Relaxed structures from a DFT study of CH2CCH2 adsorbed on Mo/Si-terminated tetragonal MoSi2(110)

They can include metastable forms and reference structures, such as a clean host or a free molecule. Learned potentials proposed many of the starting structures, and made any amorphous part.

A slab (C3H4Mo28Si56), relaxed in rev-vdW-DF2 with the first 42 atoms held:
91
Lattice="12.0174 0 0 -6.0044 10.4182 0 0 0 22.5" pbc="T T F"
Si 10.746 0.245 6
Mo 8.155 0.744 6
Si 5.564 1.243 6
Si 3.021 1.733 6
Mo 0.43 2.232 6
Si 9.857 2.732 6
Si 7.314 3.222 6
Mo 4.723 3.721 6
Si 2.132 4.22 6
Si -0.411 4.71 6
Mo -3.002 5.209 6
Si 6.424 5.708 6
Si 3.881 6.198 6
Mo 1.29 6.697 6
Si -1.301 7.197 6
Si -3.844 7.686 6
Mo 5.583 8.186 6
Si 2.992 8.685 6
Si 0.449 9.175 6
Mo -2.142 9.674 6
Si -4.733 10.173 6
Mo 0 0 8.274
Si 9.426 0.499 8.274
Si 6.884 0.989 8.274
Mo 4.293 1.488 8.274
Si 1.702 1.988 8.274
Si -0.841 2.477 8.274
Mo 8.585 2.977 8.274
Si 5.994 3.476 8.274
Si 3.451 3.966 8.274
Mo 0.86 4.465 8.274
Si -1.731 4.964 8.274
Si 7.744 5.454 8.274
Mo 5.153 5.953 8.274
Si 2.562 6.452 8.274
Si 0.019 6.942 8.274
Mo -2.572 7.441 8.274
Si 6.854 7.941 8.274
Si 4.312 8.431 8.274
Mo 1.721 8.93 8.274
Si -0.871 9.429 8.274
Si -3.413 9.919 8.274
Mo 8.162 0.736 10.5
Mo 0.436 2.235 10.519
Si 7.326 3.209 10.536
Mo 9.007 5.208 10.52
Mo 1.282 6.702 10.503
Mo 5.587 8.192 10.512
Mo -2.141 9.666 10.51
Si 10.751 0.249 10.561
Si 5.566 1.226 10.572
Si 3.024 1.727 10.595
Si 9.867 2.726 10.562
Mo 4.719 3.723 10.61
Si 2.115 4.229 10.55
Si -0.428 4.714 10.558
Si 6.431 5.717 10.589
Si 3.884 6.21 10.589
Si -1.308 7.194 10.567
Si -3.849 7.688 10.57
Si 3.002 8.684 10.559
Si 0.445 9.174 10.56
Si -4.726 10.175 10.557
Mo 0.017 0.015 12.706
Mo 8.595 2.945 12.695
Mo 0.817 4.491 12.702
Mo -2.583 7.441 12.721
Mo 1.727 8.921 12.7
Si 9.424 0.481 12.805
Si 6.946 0.944 12.793
Mo 4.316 1.441 12.756
Si -0.815 2.483 12.828
Si 6.097 3.425 12.811
Si -1.785 4.954 12.838
Mo 5.152 6.009 12.791
Si 2.489 6.482 12.781
Si 0.024 6.961 12.813
Si 6.814 7.952 12.824
Si 4.353 8.453 12.828
Si -0.885 9.421 12.815
Si -3.387 9.93 12.803
Si 1.685 2.005 12.86
Si 3.279 4.018 12.88
Si 7.763 5.438 12.855
C 4.359 4.347 14.387
C 5.203 3.127 14.516
H 4.566 2.203 14.741
C 4.553 5.556 15.065
H 3.723 6.257 15.195
H 5.99 3.116 15.29
H 5.331 5.62 15.835

A slab (C3H4Mo28Si56), relaxed in rev-vdW-DF2 with the first 42 atoms held:
91
Lattice="12.0174 0 0 -6.0044 10.4182 0 0 0 22.5" pbc="T T F"
Si 10.746 0.245 6
Mo 8.155 0.744 6
Si 5.564 1.243 6
Si 3.021 1.733 6
Mo 0.43 2.232 6
Si 9.857 2.732 6
Si 7.314 3.222 6
Mo 4.723 3.721 6
Si 2.132 4.22 6
Si -0.411 4.71 6
Mo -3.002 5.209 6
Si 6.424 5.708 6
Si 3.881 6.198 6
Mo 1.29 6.697 6
Si -1.301 7.197 6
Si -3.844 7.686 6
Mo 5.583 8.186 6
Si 2.992 8.685 6
Si 0.449 9.175 6
Mo -2.142 9.674 6
Si -4.733 10.173 6
Mo 0 0 8.274
Si 9.426 0.499 8.274
Si 6.884 0.989 8.274
Mo 4.293 1.488 8.274
Si 1.702 1.988 8.274
Si -0.841 2.477 8.274
Mo 8.585 2.977 8.274
Si 5.994 3.476 8.274
Si 3.451 3.966 8.274
Mo 0.86 4.465 8.274
Si -1.731 4.964 8.274
Si 7.744 5.454 8.274
Mo 5.153 5.953 8.274
Si 2.562 6.452 8.274
Si 0.019 6.942 8.274
Mo -2.572 7.441 8.274
Si 6.854 7.941 8.274
Si 4.312 8.431 8.274
Mo 1.721 8.93 8.274
Si -0.871 9.429 8.274
Si -3.413 9.919 8.274
Mo 8.165 0.749 10.53
Mo 0.436 2.236 10.544
Mo 4.724 3.72 10.514
Mo 9.006 5.206 10.528
Mo 1.283 6.696 10.532
Mo 5.577 8.179 10.498
Mo -2.134 9.677 10.501
Si 10.752 0.239 10.57
Si 5.572 1.243 10.562
Si 3.029 1.735 10.559
Si 9.865 2.74 10.604
Si 7.31 3.225 10.574
Si 2.138 4.222 10.583
Si -0.416 4.695 10.589
Si 6.416 5.706 10.562
Si 3.871 6.2 10.561
Si -1.301 7.2 10.566
Si -3.852 7.693 10.552
Si 2.99 8.682 10.564
Si 0.452 9.183 10.564
Si -4.722 10.159 10.552
Mo 4.312 1.484 12.714
Mo 5.13 5.961 12.709
Mo -2.601 7.466 12.7
Mo 1.719 8.941 12.719
Mo -5.963 10.362 12.705
Si 6.924 1.021 12.819
Si 1.746 1.934 12.788
Mo 8.601 2.985 12.755
Si 5.963 3.498 12.844
Si 3.472 3.971 12.847
Mo 0.854 4.5 12.789
Si -1.74 5.105 12.812
Si 7.695 5.486 12.801
Si 2.522 6.44 12.833
Si 6.819 7.904 12.804
Si 4.336 8.426 12.795
Si -0.899 9.429 12.807
Si -3.37 9.936 12.808
Si 9.411 0.487 12.852
Si -0.807 2.255 12.914
Si 0.034 6.976 12.854
C -0.606 3.488 14.319
C -1.966 4.113 14.478
H 9.227 3.356 14.733
C 0.563 3.84 15.03
H 1.308 3.08 15.282
H -2.077 4.87 15.274
H 0.5 4.667 15.748
